Relaxed crystal structures

Na7Lu8CuS16 (Cm), relaxed in r2SCAN:
{"group": "Cm", "cell": {"a": 13.506, "b": 15.516, "c": 6.906, "beta": 108.47}, "sites": [["Cu", "2a", 0.122, 0, 0.0636], ["Na", "4b", 0.018, 0.2464, -0.0029], ["Na", "2a", 0.019, 0.5, 0.0003], ["Na", "4b", 0.2738, 0.1299, 0.9994], ["Na", "4b", 0.2712, 0.3773, -0.0007], ["Lu", "2a", 0.2709, 0, 0.5087], ["Lu", "4b", 0.2678, 0.2502, 0.4962], ["Lu", "2a", 0.2692, 0.5, 0.5015], ["Lu", "4b", 0.0145, 0.1239, 0.5022], ["Lu", "4b", 0.0192, 0.3748, 0.4987], ["S", "2a", 0.898, 0, 0.2788], ["S", "4b", 0.8984, 0.2497, 0.2734], ["S", "2a", 0.8973, 0.5, 0.2766], ["S", "4b", 0.1459, 0.1204, 0.2702], ["S", "4b", 0.147, 0.3744, 0.2711], ["S", "2a", 0.1376, 0, 0.7423], ["S", "4b", 0.1384, 0.2488, 0.7215], ["S", "2a", 0.1379, 0.5, 0.7245], ["S", "4b", 0.8854, 0.127, 0.721], ["S", "4b", 0.8891, 0.3744, 0.7249]]}

Na7Lu8AuS16 (C2), relaxed in r2SCAN:
{"group": "C2", "cell": {"a": 13.477, "b": 15.659, "c": 7.024, "beta": 108.34}, "sites": [["Au", "2a", 0, 0.0933, 0], ["Na", "2a", 0, 0.2702, 0], ["Na", "2a", 0, 0.5019, 0], ["Na", "2a", 0, 0.753, 0], ["Na", "4c", 0.2502, 0.1228, -0.0038], ["Na", "4c", 0.2558, 0.3756, -0.0001], ["Lu", "2b", 0, 0.1213, 0.5], ["Lu", "2b", 0, 0.3729, 0.5], ["Lu", "2b", 0, 0.6234, 0.5], ["Lu", "2b", 0, 0.8746, 0.5], ["Lu", "4c", 0.2518, -0.0055, 0.5029], ["Lu", "4c", 0.2537, 0.2513, 0.5049], ["S", "4c", 0.879, -0.0019, 0.2811], ["S", "4c", 0.8802, 0.2484, 0.2797], ["S", "4c", 0.881, 0.4977, 0.277], ["S", "4c", 0.8803, 0.748, 0.2767], ["S", "4c", 0.1371, 0.1214, 0.2874], ["S", "4c", 0.1299, 0.3733, 0.2759], ["S", "4c", 0.1312, 0.6234, 0.2799], ["S", "4c", 0.1309, 0.8729, 0.2803]]}

Na7Lu8PdS16 (Cm), relaxed in r2SCAN:
{"group": "Cm", "cell": {"a": 13.522, "b": 15.489, "c": 6.977, "beta": 108.86}, "sites": [["Pd", "2a", 0.121, 0, 0.061], ["Na", "4b", 0.0343, 0.2482, 0.0121], ["Na", "2a", 0.0363, 0.5, 0.0147], ["Na", "4b", 0.2896, 0.1268, 1.0135], ["Na", "4b", 0.2877, 0.3768, 0.015], ["Lu", "2a", 0.2872, 0, 0.5124], ["Lu", "4b", 0.2855, 0.2504, 0.5141], ["Lu", "2a", 0.2854, 0.5, 0.5181], ["Lu", "4b", 1.0305, 0.1238, 0.5154], ["Lu", "4b", 0.0362, 0.3745, 0.5145], ["S", "2a", 0.9115, 0, 0.2945], ["S", "4b", 0.9138, 0.2502, 0.289], ["S", "2a", 0.9161, 0.5, 0.2905], ["S", "4b", 0.1612, 0.1226, 0.2884], ["S", "4b", 0.1637, 0.3742, 0.2891], ["S", "2a", 0.156, 0, 0.7364], ["S", "4b", 0.1557, 0.2485, 0.7363], ["S", "2a", 0.1553, 0.5, 0.74], ["S", "4b", 0.9038, 0.1267, 0.738], ["S", "4b", 0.9061, 0.3752, 0.7374]]}

Na5Lu6AuS12 (C2), relaxed in r2SCAN:
{"group": "C2", "cell": {"a": 6.733, "b": 11.785, "c": 14.123, "beta": 108.47}, "sites": [["Au", "2a", 0, 0.134, 0], ["Na", "2a", 0, 0.3721, 0], ["Na", "2a", 0, 0.6774, 0], ["Na", "2b", 0, -0.0038, 0.5], ["Na", "2b", 0, 0.3278, 0.5], ["Na", "2b", 0, 0.6624, 0.5], ["Lu", "4c", 0.5091, 0.9903, 0.2566], ["Lu", "4c", 0.509, 0.3346, 0.2532], ["Lu", "4c", 0.4989, 0.6632, 0.2527], ["S", "4c", 0.2747, 0.1595, 0.1463], ["S", "4c", 0.2644, 0.4976, 0.1462], ["S", "4c", 0.2682, 0.8299, 0.145], ["S", "4c", 0.2438, -0.0032, 0.3651], ["S", "4c", 0.2473, 0.3267, 0.3648], ["S", "4c", 0.2392, 0.6632, 0.3629]]}

Na5Lu6AuS12 (C2), relaxed in HSE06:
{"group": "C2", "cell": {"a": 6.759, "b": 11.843, "c": 14.205, "beta": 108.57}, "sites": [["Au", "2a", 0, 0.134, 0], ["Na", "2a", 0, 0.3728, 0], ["Na", "2a", 0, 0.677, 0], ["Na", "2b", 0, -0.0057, 0.5], ["Na", "2b", 0, 0.3259, 0.5], ["Na", "2b", 0, 0.6609, 0.5], ["Lu", "4c", 0.5075, 0.9886, 0.2569], ["Lu", "4c", 0.5075, 0.3328, 0.2534], ["Lu", "4c", 0.4979, 0.6613, 0.2536], ["S", "4c", 0.2725, 0.1579, 0.1465], ["S", "4c", 0.263, 0.4961, 0.1472], ["S", "4c", 0.2676, 0.8276, 0.146], ["S", "4c", 0.2428, -0.0051, 0.365], ["S", "4c", 0.2465, 0.325, 0.3647], ["S", "4c", 0.2377, 0.6615, 0.3629]]}

Na7Lu8AuS16 (C2), relaxed in r2SCAN:
{"group": "C2", "cell": {"a": 13.478, "b": 7.824, "c": 14.061, "beta": 108.36}, "sites": [["Au", "2a", 0, 0.205, 0], ["Na", "2a", 0, 0.567, 0], ["Na", "4c", 0.2514, 0.2544, -0.0022], ["Na", "2b", 0, -0.0047, 0.5], ["Na", "2b", 0, 0.5004, 0.5], ["Na", "4c", 0.2499, 0.2482, 0.4992], ["Lu", "4c", 0.2551, 0.9923, 0.2554], ["Lu", "4c", 0.2543, 0.504, 0.2552], ["Lu", "4c", 0.0007, 0.2469, 0.2501], ["Lu", "4c", 0.0018, 0.7504, 0.2515], ["S", "4c", 0.1385, 0.2443, 0.1451], ["S", "4c", 0.1362, 0.7498, 0.1458], ["S", "4c", 0.8805, -0.0019, 0.1427], ["S", "4c", 0.8823, 0.5005, 0.141], ["S", "4c", 0.1217, -0.0009, 0.3633], ["S", "4c", 0.1207, 0.4971, 0.3627], ["S", "4c", 0.3707, 0.2478, 0.3632], ["S", "4c", 0.3748, 0.7478, 0.3658]]}

Na7Lu8AuS16 (P2), relaxed in r2SCAN:
{"group": "P2", "cell": {"a": 6.738, "b": 7.826, "c": 14.066, "beta": 108.36}, "sites": [["Au", "1a", 0, 0.206, 0], ["Na", "1a", 0, 0.5677, 0], ["Na", "1c", 0.5, 0.2455, 0], ["Na", "1c", 0.5, 0.76, 0], ["Na", "1b", 0, 1.0001, 0.5], ["Na", "1b", 0, 0.495, 0.5], ["Na", "1d", 0.5, 0.249, 0.5], ["Na", "1d", 0.5, 0.7467, 0.5], ["Lu", "2e", 0.5105, 0.9913, 0.2562], ["Lu", "2e", 0.5085, 0.5045, 0.2545], ["Lu", "2e", -0.0019, 0.247, 0.2501], ["Lu", "2e", 0.0065, 0.7498, 0.2517], ["S", "2e", 0.2761, 0.244, 0.1455], ["S", "2e", 0.2728, 0.7496, 0.1456], ["S", "2e", 0.7622, 0.9963, 0.1433], ["S", "2e", 0.7635, 0.5014, 0.1406], ["S", "2e", 0.2424, 0.9996, 0.3638], ["S", "2e", 0.2424, 0.4961, 0.3622], ["S", "2e", 0.7414, 0.2489, 0.3625], ["S", "2e", 0.7493, 0.7461, 0.3666]]}
